Relaxed point defects in ZrCaK2Te4 (P2/m)

Each is one defect in a periodic cell, named by the atoms that it adds and removes. Nearby atoms may have rearranged, and its site needn't be the most stable one. Unless it was free, the lattice is the bulk crystal's, which may come from another functional.

One Te vacancy (Ca6K12Te23Zr6, charge +2), loosely relaxed in r2SCAN+rVV10:
47
Lattice="5.1979 0 8.0986 10.2091 0 -7.9917 0 13.1051 0" pbc="T T T"
K 8.919 2.21 -3.983
K 5.101 4.351 -3.976
K 5.101 8.745 -3.978
K 8.924 10.888 -3.985
K 5.143 13.101 -3.985
K 12.773 4.364 -3.926
K 8.962 6.549 -3.931
K 12.776 8.739 -3.928
Te 10.342 13.102 -1.765
Te 2.332 4.476 -1.719
Te 2.333 8.627 -1.718
Te 2.436 -0.001 -1.637
Te 10.067 4.336 -1.582
Te 6.525 6.551 -1.559
Te 10.069 8.762 -1.583
Te 14.249 10.928 -1.555
Te 6.536 2.066 -1.484
Te 14.249 2.172 -1.55
Te 14.185 6.551 -1.534
Te 6.54 11.03 -1.487
Zr 8.143 13.102 -0.217
Ca 3.713 2.342 -0.124
Ca 3.717 10.761 -0.125
Ca 11.613 2.22 0.129
Zr 7.717 4.385 0.056
Zr 15.369 4.404 0.112
Ca 11.52 6.549 0.104
Ca 3.852 6.552 0.097
Zr 7.723 8.718 0.058
Zr 15.371 8.702 0.116
Ca 11.617 10.88 0.125
Zr 15.373 13.103 0.127
Te 1.169 2.186 1.65
Te 1.173 10.916 1.648
Te 8.831 2.083 1.683
Te 5.285 4.233 1.719
Te 8.823 6.549 1.739
Te 1.144 6.551 1.668
Te 5.286 8.869 1.718
Te 8.837 11.018 1.683
Te 13.006 4.389 1.798
Te 13.007 8.71 1.798
Te 13.025 13.102 1.79
K 2.661 -0.001 3.98
K 6.309 6.552 3.993
K 6.491 2.196 4.129
K 6.496 10.907 4.129

One Zr vacancy (Ca6K12Te24Zr5, charge -4), relaxed in r2SCAN+rVV10:
47
Lattice="5.1979 0 8.0986 10.2091 0 -7.9917 0 13.1051 0" pbc="T T T"
K 8.989 2.144 -4.043
K 8.986 6.553 -3.984
K 8.983 10.965 -4.039
Te 2.649 0.002 -1.841
Te 14.143 2.377 -1.657
Te 2.442 4.385 -1.721
Te 2.442 8.723 -1.719
Te 14.141 10.729 -1.66
Te 10.083 0.002 -1.607
Te 6.564 2.192 -1.592
Te 10.085 4.365 -1.602
Te 6.522 6.553 -1.614
Te 10.088 8.743 -1.602
Te 6.564 10.914 -1.592
Te 14.289 6.553 -1.472
Zr 7.707 0 0.049
Ca 3.772 2.136 -0.027
Zr 7.703 4.345 0.05
Ca 3.808 6.555 0.029
Zr 0.002 8.917 0
Ca 3.772 10.972 -0.027
Ca 11.638 2.136 0.126
Ca 11.599 6.554 0.072
Zr 7.707 8.76 0.053
Ca 11.638 10.973 0.125
Te 1.118 6.554 1.571
Te 5.33 0 1.705
Te 8.846 2.191 1.694
Te 5.321 4.364 1.7
Te 8.885 6.553 1.717
Te 5.326 8.744 1.702
Te 8.847 10.916 1.694
Te 1.269 2.381 1.755
Te 12.967 4.384 1.818
Te 12.966 8.725 1.821
Te 1.264 10.737 1.754
Te 12.777 0.002 1.929
K 2.6 0.004 4.042
K 2.599 4.539 4.044
K 2.597 8.571 4.043
K 10.311 0.001 4.093
K 6.427 2.144 4.138
K 10.304 4.323 4.1
K 6.42 6.554 4.084
K 10.301 8.783 4.101
K 6.427 10.965 4.14
Zr 5.199 4.193 8.09

One Zr vacancy (Ca6K12Te24Zr5, charge -3, atomic moments summing to 0.6 μB), relaxed in r2SCAN+rVV10:
47
Lattice="5.1979 0 8.0986 10.2091 0 -7.9917 0 13.1051 0" pbc="T T T"
Zr 10.215 4.212 -7.98
K 8.996 2.153 -4.028
K 8.985 6.55 -3.989
K 8.988 10.942 -4.023
K 12.801 8.592 -3.95
Te 2.649 0.013 -1.83
Te 2.437 4.39 -1.712
Te 2.438 8.735 -1.717
Te 6.559 2.192 -1.596
Te 14.168 2.356 -1.636
Te 10.086 4.367 -1.607
Te 6.532 6.553 -1.611
Te 10.075 8.737 -1.603
Te 14.155 10.756 -1.644
Te 6.553 10.918 -1.593
Te 10.082 13.103 -1.606
Te 14.28 6.554 -1.484
Zr 7.706 0.001 0.049
Ca 3.792 2.174 0.001
Ca 3.812 6.556 0.026
Zr 7.702 8.745 0.05
Ca 3.781 10.949 0.005
Ca 11.628 2.159 0.093
Zr 7.71 4.36 0.051
Ca 11.597 6.552 0.075
Ca 11.618 10.934 0.098
Te 1.127 6.554 1.582
Te 5.33 0.004 1.704
Te 8.857 2.187 1.695
Te 1.253 2.352 1.739
Te 5.336 4.37 1.702
Te 8.877 6.554 1.713
Te 5.325 8.741 1.706
Te 1.237 10.759 1.732
Te 8.852 10.917 1.696
Te 12.971 4.374 1.816
Te 12.972 8.717 1.813
Te 12.774 13.095 1.921
K 2.6 0.004 4.044
K 2.605 4.518 4.043
K 10.31 0.001 4.095
K 6.424 2.165 4.123
K 10.301 4.334 4.102
K 6.423 6.558 4.089
K 10.305 8.772 4.099
K 6.418 10.957 4.126
Zr 5.194 8.898 8.078

One interstitial Te atom (Ca6K12Te25Zr6, charge -2), loosely relaxed in r2SCAN+rVV10:
49
Lattice="5.1979 0 8.0986 10.2091 0 -7.9917 0 13.1051 0" pbc="T T T"
K 8.985 2.153 -3.971
K 5.142 4.361 -3.991
K 8.996 6.578 -3.971
K 5.145 8.731 -4.017
K 9.212 10.917 -4.036
K 5.143 13.1 -4.021
K 12.751 0.624 -3.572
K 12.817 8.147 -3.599
Te 2.463 0.039 -1.734
Te 2.479 4.368 -1.665
Te 2.467 8.695 -1.732
Te 10.109 0.023 -1.561
Te 6.585 2.19 -1.628
Te 14.271 2.46 -1.551
Te 10.135 4.359 -1.644
Te 14.261 6.272 -1.552
Te 6.583 6.532 -1.632
Te 10.117 8.703 -1.573
Te 6.555 10.915 -1.62
Te 14.274 10.89 -1.567
Ca 3.909 2.183 -0.018
Ca 3.907 6.55 -0.015
Zr 7.714 8.74 0.042
Zr 7.708 13.076 0.044
Ca 11.581 2.236 0.125
Zr 0.135 4.375 0.144
Zr 7.752 4.361 0.051
Ca 11.576 6.497 0.119
Ca 11.618 10.914 0.062
Ca 3.798 10.92 0.176
Te 0.711 10.93 0.981
Te 5.417 0.089 1.692
Te 1.279 2.153 1.707
Te 8.901 2.207 1.713
Te 5.355 4.365 1.702
Te 8.904 6.519 1.712
Te 1.279 6.607 1.71
Te 5.415 8.646 1.693
Te 8.9 10.911 1.703
Te 13.014 0.059 1.754
Te 13.006 8.672 1.758
Te 13.052 4.369 1.857
Te 2.461 10.939 3.156
K 2.603 4.376 3.919
K 6.374 10.922 4.03
K 6.498 2.224 4.082
K 6.504 6.507 4.083
Zr 5.167 8.387 7.949
Zr 5.188 0.359 7.97

One interstitial Te atom (Ca6K12Te25Zr6, charge -1, atomic moments summing to 0.6 μB), loosely relaxed in r2SCAN+rVV10:
49
Lattice="5.1979 0 8.0986 10.2091 0 -7.9917 0 13.1051 0" pbc="T T T"
K 8.972 2.151 -3.976
K 5.152 4.362 -3.992
K 8.983 6.583 -3.974
K 5.145 8.734 -4.016
K 9.189 10.918 -4.02
K 5.142 13.097 -4.018
K 12.739 0.65 -3.592
K 12.792 8.118 -3.617
Te 2.452 0.031 -1.714
Te 10.143 4.363 -1.66
Te 2.454 8.701 -1.716
Te 10.107 0.026 -1.567
Te 6.584 2.19 -1.625
Te 2.468 4.367 -1.648
Te 6.586 6.533 -1.629
Te 10.118 8.702 -1.576
Te 6.552 10.914 -1.61
Te 14.283 10.909 -1.559
Te 14.286 2.446 -1.542
Te 14.279 6.291 -1.549
Ca 3.915 2.179 -0.014
Ca 3.916 6.553 -0.015
Zr 7.713 8.737 0.041
Zr 7.706 13.079 0.044
Ca 11.573 2.236 0.116
Zr 0.146 4.375 0.147
Zr 7.756 4.359 0.053
Ca 11.571 6.499 0.111
Ca 11.605 10.916 0.057
Ca 3.811 10.919 0.192
Te 0.726 10.923 1.041
Te 5.413 0.093 1.705
Te 13.02 0.058 1.737
Te 1.252 2.135 1.681
Te 8.905 2.211 1.71
Te 5.349 4.367 1.704
Te 8.905 6.517 1.707
Te 1.257 6.616 1.684
Te 5.415 8.639 1.704
Te 13.018 8.675 1.739
Te 8.895 10.913 1.697
Te 13.074 4.371 1.834
Te 2.491 10.939 3.191
K 2.604 4.372 3.922
K 6.388 10.92 4.028
K 6.514 2.225 4.083
K 6.521 6.506 4.082
Zr 5.171 0.309 7.947
Zr 5.162 8.428 7.937

One interstitial K atom (Ca6K13Te24Zr6, charge +1), loosely relaxed in r2SCAN+rVV10:
49
Lattice="5.1979 0 8.0986 10.2091 0 -7.9917 0 13.1051 0" pbc="T T T"
K 12.708 0.029 -4.01
K 8.958 2.218 -4.041
K 8.957 6.522 -4.041
K 12.704 8.71 -4.009
K 8.903 10.923 -4.034
Te 2.319 4.37 -1.759
Te 2.316 0.03 -1.726
Te 10.027 0.008 -1.686
Te 6.503 2.246 -1.668
Te 10.057 4.37 -1.68
Te 6.505 6.497 -1.665
Te 2.312 8.707 -1.722
Te 10.027 8.733 -1.685
Te 14.189 2.181 -1.624
Te 14.189 6.561 -1.625
Te 6.514 10.92 -1.642
Te 14.137 10.922 -1.581
Ca 3.794 2.227 -0.061
Ca 3.793 6.513 -0.059
Zr 7.645 8.681 -0.05
Zr 15.33 0.015 0.042
Zr 7.647 0.057 -0.05
Ca 11.511 2.196 -0.012
Zr 7.674 4.369 0.001
Zr 15.344 4.371 0.037
Ca 11.512 6.545 -0.012
Zr 15.327 8.725 0.042
Ca 11.476 10.923 0.014
Ca 3.781 10.922 0.086
Te 8.756 10.924 1.525
Te 5.248 0.064 1.62
Te 1.114 2.194 1.565
Te 8.813 2.198 1.623
Te 5.279 4.37 1.643
Te 1.113 6.549 1.565
Te 8.812 6.543 1.623
Te 5.248 8.676 1.621
Te 1.081 10.921 1.594
Te 12.976 0.004 1.692
Te 12.944 4.369 1.712
Te 12.977 8.739 1.692
K 10.532 0.44 3.902
K 10.532 8.299 3.9
K 6.053 10.923 3.911
K 6.393 2.191 3.997
K 2.571 4.371 3.965
K 10.211 4.37 4.03
K 6.393 6.548 3.997
K 9.06 10.922 4.673

One interstitial Ca atom (Ca7K12Te24Zr6, charge +2), loosely relaxed in r2SCAN+rVV10:
49
Lattice="5.1979 0 8.0986 10.2091 0 -7.9917 0 13.1051 0" pbc="T T T"
Ca 10.195 8.734 -4.723
K 8.916 2.181 -3.997
K 5.121 8.736 -4.002
K 12.813 0.007 -3.913
K 12.813 4.363 -3.913
K 8.684 6.125 -3.91
K 8.686 11.345 -3.912
Te 2.444 8.736 -1.661
Te 10.111 8.732 -1.744
Te 2.392 -0.001 -1.611
Te 10.086 0.04 -1.608
Te 6.53 2.184 -1.605
Te 14.251 2.183 -1.56
Te 10.087 4.324 -1.608
Te 2.393 4.365 -1.613
Te 6.483 6.55 -1.562
Te 6.485 10.918 -1.563
Te 14.289 6.51 -1.535
Te 14.288 10.958 -1.533
Zr 0.008 0.102 0.002
Zr 0.01 4.272 0.003
Ca 11.54 6.516 0.005
Ca 11.537 10.952 0.006
Zr 7.685 0.019 0.071
Ca 3.881 2.182 0.059
Ca 11.517 2.183 0.052
Zr 7.685 4.349 0.072
Ca 3.867 6.52 0.081
Zr 7.643 8.735 0.062
Ca 3.868 10.948 0.079
Te 8.902 6.583 1.649
Te 8.898 10.888 1.648
Te 12.983 0.037 1.677
Te 1.174 2.182 1.696
Te 8.856 2.183 1.713
Te 12.984 4.328 1.677
Te 1.171 6.529 1.686
Te 5.364 8.734 1.72
Te 12.969 8.734 1.738
Te 1.171 10.934 1.683
Te 5.323 0 1.762
Te 5.323 4.363 1.765
K 10.236 0.02 4.095
K 6.475 2.18 4.106
K 10.237 4.345 4.094
K 6.552 6.508 4.068
K 3.137 8.738 4.131
K 6.55 10.963 4.068
Zr 5.237 8.737 7.855

One interstitial Zr atom (Ca6K12Te24Zr7, charge +4), loosely relaxed in r2SCAN+rVV10:
49
Lattice="5.1979 0 8.0986 10.2091 0 -7.9917 0 13.1051 0" pbc="T T T"
K 5.111 8.733 -3.969
K 8.972 2.182 -3.934
K 8.995 6.52 -3.934
K 8.992 10.954 -3.933
K 12.814 8.738 -3.56
Te 2.281 0.032 -1.705
Te 2.281 4.331 -1.705
Te 10.146 -0.001 -1.612
Te 6.56 2.183 -1.603
Te 14.189 2.183 -1.605
Te 10.148 4.365 -1.614
Te 6.645 6.576 -1.628
Te 10.179 8.736 -1.613
Te 6.644 10.891 -1.627
Te 14.23 6.497 -1.524
Te 2.382 8.739 -1.55
Te 14.228 10.977 -1.521
Ca 4.064 6.146 -0.154
Ca 4.064 11.32 -0.157
Zr 7.911 8.735 -0.056
Zr 7.772 0.044 0.034
Ca 3.865 2.182 -0.004
Zr 7.774 4.322 0.034
Zr 14.933 8.738 0.026
Zr 15.321 0.172 0.084
Ca 11.538 2.183 0.106
Zr 15.321 4.197 0.085
Ca 11.505 6.49 0.144
Ca 11.502 10.981 0.147
Zr 2.556 8.734 1.09
Te 1.148 6.492 1.648
Te 1.144 10.976 1.65
Te 5.373 0.06 1.744
Te 1.163 2.183 1.653
Te 8.901 2.181 1.714
Te 5.375 4.301 1.745
Te 8.822 6.596 1.725
Te 5.191 8.731 1.666
Te 8.818 10.873 1.726
Te 13.059 0 1.795
Te 13.059 4.369 1.795
Te 12.936 8.736 1.88
K 2.624 0.026 4.029
K 2.625 4.35 4.03
K 10.309 0 4.091
K 6.487 2.181 4.052
K 10.309 4.362 4.091
K 6.422 6.524 4.052
K 6.417 10.945 4.051

One interstitial Zr atom (Ca6K12Te24Zr7, charge +3, atomic moments summing to 0.6 μB), loosely relaxed in r2SCAN+rVV10:
49
Lattice="5.1979 0 8.0986 10.2091 0 -7.9917 0 13.1051 0" pbc="T T T"
K 5.12 0 -4.007
K 5.131 8.732 -3.987
K 8.985 2.185 -3.936
K 9.002 6.528 -3.946
K 8.996 10.947 -3.941
K 12.801 8.723 -3.542
Te 2.31 0.032 -1.721
Te 2.313 4.327 -1.723
Te 6.56 2.182 -1.598
Te 14.188 2.18 -1.609
Te 10.138 4.372 -1.597
Te 6.637 6.578 -1.624
Te 2.421 8.738 -1.578
Te 10.161 8.737 -1.6
Te 6.634 10.889 -1.623
Te 14.174 11.013 -1.56
Te 10.133 13.102 -1.598
Te 14.204 6.482 -1.54
Ca 4.05 6.161 -0.141
Ca 4.049 11.302 -0.143
Zr 7.767 0.036 0.04
Ca 3.864 2.181 0.002
Zr 7.77 4.328 0.041
Zr 7.896 8.734 -0.041
Zr 15.012 8.765 -0.002
Zr 15.339 0.138 0.071
Ca 11.551 2.184 0.111
Zr 15.338 4.206 0.066
Ca 11.532 6.507 0.153
Ca 11.52 10.969 0.158
Zr 2.476 8.731 1.103
Te 1.165 2.185 1.634
Te 5.369 0.06 1.748
Te 8.893 2.18 1.718
Te 5.374 4.3 1.749
Te 1.176 6.42 1.658
Te 8.82 6.591 1.73
Te 5.149 8.733 1.67
Te 8.814 10.879 1.733
Te 1.155 11.043 1.65
Te 13.058 0.003 1.799
Te 13.06 4.367 1.797
Te 12.967 8.741 1.868
K 2.619 0.047 4.029
K 2.633 4.326 4.044
K 6.466 2.179 4.055
K 10.319 4.36 4.088
K 6.401 6.538 4.062
K 6.393 10.931 4.063

Te in place of one K atom (Ca6K11Te25Zr6, charge +1), loosely relaxed in r2SCAN+rVV10:
48
Lattice="5.1979 0 8.0986 10.2091 0 -7.9917 0 13.1051 0" pbc="T T T"
Zr 10.202 4.349 -7.938
K 5.1 4.304 -3.958
K 12.748 4.289 -3.991
K 5.109 8.713 -3.966
K 8.956 10.937 -3.955
K 5.091 13.089 -3.964
K 8.967 2.165 -3.933
K 8.995 6.541 -3.918
Te 2.359 0.067 -1.685
Te 2.333 4.454 -1.696
Te 2.357 8.752 -1.655
Te 10.289 13.077 -1.668
Te 14.157 2.292 -1.568
Te 10.068 4.347 -1.571
Te 6.546 6.525 -1.597
Te 14.145 6.511 -1.616
Te 10.117 8.755 -1.581
Te 6.565 10.935 -1.571
Te 6.546 2.058 -1.492
Te 14.384 10.906 -1.291
Zr 8.039 13.02 -0.116
Zr 15.308 0.218 0.016
Ca 3.75 2.306 -0.037
Ca 3.854 6.584 0.018
Ca 3.827 10.95 -0.015
Zr 7.683 4.35 0.078
Ca 11.513 6.544 0.125
Zr 7.715 8.698 0.051
Ca 11.54 2.231 0.161
Ca 11.624 10.885 0.165
Te 1.108 2.24 1.629
Te 8.798 2.086 1.72
Te 5.29 4.399 1.71
Te 8.85 6.528 1.74
Te 1.171 6.567 1.667
Te 5.304 8.791 1.685
Te 8.862 10.918 1.727
Te 1.143 11.2 1.672
Te 5.098 0.143 1.772
Te 12.988 0.051 1.801
Te 13.003 4.398 1.825
Te 13.092 8.699 1.812
Te 3.026 12.317 3.425
K 6.407 6.606 4.04
K 6.383 2.25 4.108
K 2.623 8.861 4.064
K 6.363 10.972 4.084
Zr 5.12 8.457 7.972

Te in place of one K atom (Ca6K11Te25Zr6, charge +3), loosely relaxed in r2SCAN+rVV10:
48
Lattice="5.1979 0 8.0986 10.2091 0 -7.9917 0 13.1051 0" pbc="T T T"
Te 7.885 0.101 -6.094
Te 11.25 2.18 -6.123
Te 7.871 4.224 -6.103
Te 8.956 2.18 -3.97
K 8.94 6.663 -3.992
K 8.974 10.802 -3.954
Te 10.027 4.262 -1.852
Te 10.037 0.138 -1.849
Te 6.657 2.187 -1.824
Te 6.508 6.565 -1.658
Te 2.32 8.737 -1.696
Te 6.516 10.91 -1.657
Te 2.382 0.026 -1.583
Te 2.381 4.332 -1.586
Te 10.135 8.702 -1.598
Te 14.262 2.176 -1.472
Te 14.234 6.489 -1.451
Te 14.246 10.975 -1.463
Zr 7.636 8.73 -0.061
Ca 3.851 2.181 0.024
Zr 0.033 4.399 -0.001
Zr 7.669 4.403 0.046
Ca 3.85 6.606 0.024
Ca 3.854 10.862 0.021
Ca 11.545 10.885 0.045
Zr 0.029 13.069 0
Zr 7.665 13.077 0.044
Ca 11.555 2.179 0.076
Ca 11.572 6.578 0.11
Zr 0.067 8.74 0.105
Te 5.322 0.028 1.635
Te 8.847 2.187 1.624
Te 5.315 4.336 1.633
Te 8.866 6.493 1.614
Te 8.878 10.983 1.595
Te 1.188 6.558 1.7
Te 5.384 8.733 1.742
Te 1.194 10.904 1.699
Te 12.979 8.764 1.753
K 10.24 8.743 4.044
K 6.45 2.182 4.073
K 2.686 4.391 4.057
K 10.21 4.394 4.09
K 6.446 6.484 4.078
K 2.663 8.727 4.095
K 6.458 10.983 4.066
K 2.691 13.074 4.055
K 10.218 13.079 4.085

Te in place of one K atom (Ca6K11Te25Zr6, charge -1), loosely relaxed in r2SCAN+rVV10:
48
Lattice="5.1979 0 8.0986 10.2091 0 -7.9917 0 13.1051 0" pbc="T T T"
K 9.068 2.16 -3.959
K 5.106 4.38 -3.997
K 8.971 6.602 -3.948
K 12.839 8.374 -3.89
K 9.157 11.013 -3.919
Te 2.373 0.039 -1.732
Te 6.573 2.235 -1.661
Te 2.367 4.402 -1.708
Te 2.364 8.793 -1.697
Te 10.117 4.418 -1.596
Te 6.541 6.565 -1.622
Te 10.108 8.734 -1.565
Te 6.551 10.921 -1.632
Te 10.073 0.098 -1.51
Te 14.176 2.272 -1.545
Te 14.244 6.498 -1.51
Te 14.298 10.966 -1.391
Ca 3.869 2.222 -0.069
Zr 15.344 0.182 0.022
Zr 0.031 4.317 0.049
Ca 3.844 6.586 -0.042
Zr 7.695 13.07 0.027
Zr 7.702 4.342 0.055
Ca 11.566 6.573 0.144
Zr 15.391 8.637 0.094
Zr 7.702 8.727 0.055
Ca 3.846 10.99 0.06
Ca 11.535 10.979 0.071
Ca 11.523 2.238 0.15
Te 1.066 11.02 1.455
Te 5.344 0.119 1.602
Te 1.209 2.172 1.615
Te 1.176 6.531 1.645
Te 8.831 2.242 1.748
Te 5.279 4.414 1.683
Te 8.861 6.562 1.721
Te 5.296 8.731 1.674
Te 8.826 10.922 1.731
Te 13.003 0.049 1.797
Te 13.049 4.392 1.833
Te 13.027 8.785 1.805
Te 2.517 11.575 3.923
K 2.578 4.244 4.017
K 6.206 11.021 4.004
K 10.29 0.021 4.089
K 6.341 2.191 4.054
K 6.433 6.587 4.059
K 10.288 8.769 4.102

Te in place of one K atom (Ca6K11Te25Zr6, charge +2, atomic moments summing to 0.6 μB), relaxed in r2SCAN+rVV10:
48
Lattice="5.1979 0 8.0986 10.2091 0 -7.9917 0 13.1051 0" pbc="T T T"
Te 7.96 0.124 -6.136
Te 7.953 4.212 -6.147
Te 8.959 2.182 -3.971
K 8.943 6.648 -3.987
K 8.969 10.818 -3.959
K 12.788 0.006 -3.927
K 12.782 4.353 -3.924
Te 9.957 0.152 -1.801
Te 9.951 4.239 -1.809
Te 2.448 -0.001 -1.671
Te 2.446 4.363 -1.674
Te 2.335 8.737 -1.696
Te 6.507 2.185 -1.613
Te 6.513 6.563 -1.625
Te 10.133 8.708 -1.592
Te 6.521 10.909 -1.625
Te 14.259 2.178 -1.522
Te 14.235 6.478 -1.474
Te 14.24 10.986 -1.486
Zr 0.121 0.002 -0.053
Zr 0.126 4.354 -0.052
Ca 3.851 2.183 0.023
Ca 3.849 6.602 0.024
Zr 7.656 8.731 -0.015
Ca 3.853 10.867 0.021
Ca 11.544 10.915 0.05
Zr 7.574 0.011 0.097
Ca 11.554 2.181 0.077
Zr 7.58 4.362 0.098
Ca 11.57 6.551 0.102
Zr 0.049 8.739 0.06
Te 8.872 6.481 1.635
Te 8.877 10.992 1.622
Te 5.255 0.001 1.72
Te 1.196 2.177 1.657
Te 8.849 2.184 1.675
Te 5.254 4.366 1.717
Te 1.183 6.56 1.671
Te 5.369 8.733 1.738
Te 12.979 8.759 1.744
Te 1.19 10.905 1.673
K 10.325 0.01 4.076
K 6.449 2.182 4.072
K 10.32 4.357 4.078
K 6.448 6.512 4.075
K 2.658 8.726 4.091
K 10.244 8.743 4.051
K 6.454 10.957 4.066

Te in place of one K atom (Ca6K11Te25Zr6, charge -2, atomic moments summing to 0.6 μB), relaxed in r2SCAN+rVV10:
48
Lattice="5.1979 0 8.0986 10.2091 0 -7.9917 0 13.1051 0" pbc="T T T"
Zr 10.224 4.313 -7.966
K 9.082 2.169 -3.957
K 8.978 6.599 -3.954
K 12.829 8.37 -3.886
K 9.177 11.013 -3.931
Te 2.409 0.063 -1.741
Te 6.575 2.237 -1.66
Te 2.385 4.401 -1.733
Te 2.383 8.773 -1.709
Te 14.142 2.233 -1.592
Te 10.106 4.419 -1.592
Te 14.203 6.462 -1.556
Te 6.54 6.567 -1.624
Te 10.102 8.736 -1.558
Te 6.537 10.921 -1.628
Te 10.076 0.094 -1.507
Te 14.36 10.982 -1.329
Ca 3.862 2.231 -0.069
Ca 3.83 6.58 -0.044
Zr 7.7 13.064 0.03
Zr 15.384 0.305 0.079
Ca 11.54 2.239 0.147
Zr 7.701 4.343 0.053
Ca 11.564 6.565 0.146
Zr 15.379 8.524 0.069
Zr 7.697 8.737 0.051
Ca 3.799 10.997 0.092
Ca 11.586 10.984 0.062
Te 0.993 11.034 1.396
Te 5.351 0.123 1.598
Te 1.257 2.197 1.67
Te 8.832 2.239 1.744
Te 5.289 4.417 1.679
Te 1.201 6.521 1.67
Te 8.856 6.565 1.721
Te 5.301 8.728 1.668
Te 8.835 10.924 1.727
Te 12.98 0.077 1.829
Te 13.025 4.394 1.846
Te 13.005 8.755 1.81
Te 2.51 11.542 3.896
K 2.583 4.263 4.023
K 6.19 11.025 4.018
K 10.29 0.028 4.092
K 6.333 2.188 4.058
K 10.301 4.38 4.098
K 6.426 6.588 4.059
K 10.29 8.771 4.098

Te in place of one Ca atom (Ca5K12Te25Zr6, charge +2), relaxed in r2SCAN+rVV10:
48
Lattice="5.1979 0 8.0986 10.2091 0 -7.9917 0 13.1051 0" pbc="T T T"
Zr 10.238 8.741 -7.935
K 8.957 2.184 -3.971
K 5.126 4.378 -4
K 8.956 6.595 -3.973
K 8.956 10.878 -3.97
K 5.131 13.096 -3.999
K 12.782 4.38 -3.945
K 12.784 13.095 -3.944
Te 2.359 8.74 -1.71
Te 10.074 0.021 -1.638
Te 2.464 0.062 -1.601
Te 14.231 2.183 -1.566
Te 2.461 4.3 -1.599
Te 10.074 4.35 -1.634
Te 14.252 6.525 -1.562
Te 6.542 6.554 -1.6
Te 10.106 8.737 -1.587
Te 6.545 10.918 -1.593
Te 14.261 10.947 -1.564
Te 6.457 2.186 -1.516
Te 3.849 2.184 0.025
Ca 3.849 6.616 0.022
Zr 7.673 8.735 -0.008
Ca 3.854 10.855 0.027
Ca 11.555 2.184 0.079
Zr 7.794 4.41 0.067
Zr 15.316 4.408 0.085
Ca 11.552 6.551 0.083
Ca 11.557 10.924 0.076
Zr 7.799 13.071 0.071
Zr 15.317 13.073 0.086
Te 5.246 0.07 1.645
Te 1.246 2.183 1.568
Te 5.241 4.304 1.647
Te 1.159 6.555 1.644
Te 1.158 10.918 1.646
Te 8.875 2.186 1.72
Te 8.849 6.529 1.723
Te 13.004 8.739 1.745
Te 8.855 10.947 1.717
Te 13.038 0.019 1.79
Te 13.038 4.347 1.793
Te 5.342 8.731 1.758
K 6.45 2.184 4.073
K 6.45 6.491 4.081
K 2.601 8.734 4.052
K 10.299 8.74 4.096
K 6.447 10.98 4.065

K in place of one Te atom (Ca6K13Te23Zr6, charge +1), loosely relaxed in r2SCAN+rVV10:
48
Lattice="5.1979 0 8.0986 10.2091 0 -7.9917 0 13.1051 0" pbc="T T T"
Zr 10.213 8.741 -7.934
K 12.612 8.74 -4.181
K 5.157 4.38 -3.978
K 5.161 13.089 -3.982
K 9.02 2.182 -3.874
K 8.962 6.577 -3.934
K 5.104 8.734 -3.932
K 8.961 10.895 -3.935
Te 14.066 6.856 -1.729
Te 2.416 8.735 -1.653
Te 14.065 10.615 -1.729
Te 6.706 2.181 -1.649
Te 10.137 4.389 -1.587
Te 10.061 8.737 -1.55
Te 10.137 13.079 -1.587
Te 2.351 0.068 -1.49
Te 14.321 2.186 -1.465
Te 2.346 4.294 -1.484
Te 6.543 6.532 -1.546
Te 6.544 10.938 -1.548
Zr 15.193 4.917 -0.197
Zr 15.2 12.542 -0.199
Ca 4.196 2.183 -0.131
Ca 11.615 2.184 0.066
Zr 7.776 4.398 0.109
Ca 3.842 6.582 0.081
Zr 7.666 8.736 0.062
Ca 3.845 10.887 0.079
Zr 7.778 13.075 0.111
Ca 11.53 6.589 0.153
Ca 11.533 10.884 0.154
K 0.938 2.174 1.314
Te 5.303 0.033 1.74
Te 8.925 2.183 1.738
Te 5.303 4.334 1.74
Te 1.155 6.476 1.681
Te 1.16 11.002 1.684
Te 13.178 0.044 1.761
Te 13.174 4.326 1.764
Te 8.865 6.535 1.763
Te 5.343 8.733 1.788
Te 12.972 8.737 1.848
Te 8.867 10.935 1.762
K 6.488 2.181 4.112
K 6.479 6.526 4.125
K 6.48 10.944 4.124
K 2.73 4.492 4.206
K 2.729 12.983 4.21

K in place of one Te atom (Ca6K13Te23Zr6, charge +3), loosely relaxed in r2SCAN+rVV10:
48
Lattice="5.1979 0 8.0986 10.2091 0 -7.9917 0 13.1051 0" pbc="T T T"
Zr 10.169 0.004 -7.952
K 8.953 2.218 -3.975
K 5.08 4.367 -3.974
K 8.954 10.882 -3.974
K 5.171 13.103 -4.008
K 12.726 4.342 -3.898
K 8.932 6.551 -3.882
K 12.728 8.769 -3.898
Te 10.476 13.103 -1.815
Te 2.246 4.65 -1.749
Te 2.248 8.46 -1.747
Te 2.513 0.002 -1.589
Te 6.527 2.04 -1.488
Te 14.259 2.171 -1.546
Te 10.044 4.335 -1.535
Te 6.482 6.554 -1.509
Te 14.094 6.555 -1.498
Te 10.045 8.767 -1.534
Te 14.26 10.937 -1.548
Te 6.531 11.06 -1.487
Zr 8.266 -0.001 -0.342
Ca 3.599 2.525 -0.294
Ca 3.605 10.584 -0.292
Zr 7.707 4.387 0.064
Zr 15.319 4.426 0.133
Zr 7.712 8.718 0.071
Zr 15.322 8.687 0.136
Ca 11.63 2.224 0.156
Ca 3.838 6.554 0.193
Ca 11.47 6.551 0.173
Ca 11.634 10.878 0.153
K 5.374 0.009 1.438
Te 1.194 2.2 1.624
Te 1.195 10.911 1.623
Te 8.79 2.025 1.665
Te 5.243 4.092 1.732
Te 1.109 6.555 1.707
Te 5.245 9.013 1.735
Te 8.796 11.078 1.665
Te 13.05 -0.001 1.812
Te 12.982 4.391 1.842
Te 8.738 6.549 1.782
Te 12.984 8.712 1.841
K 6.117 6.553 3.912
K 2.673 0.004 3.967
K 10.274 8.734 4.12
K 6.585 2.293 4.257
K 6.586 10.816 4.255
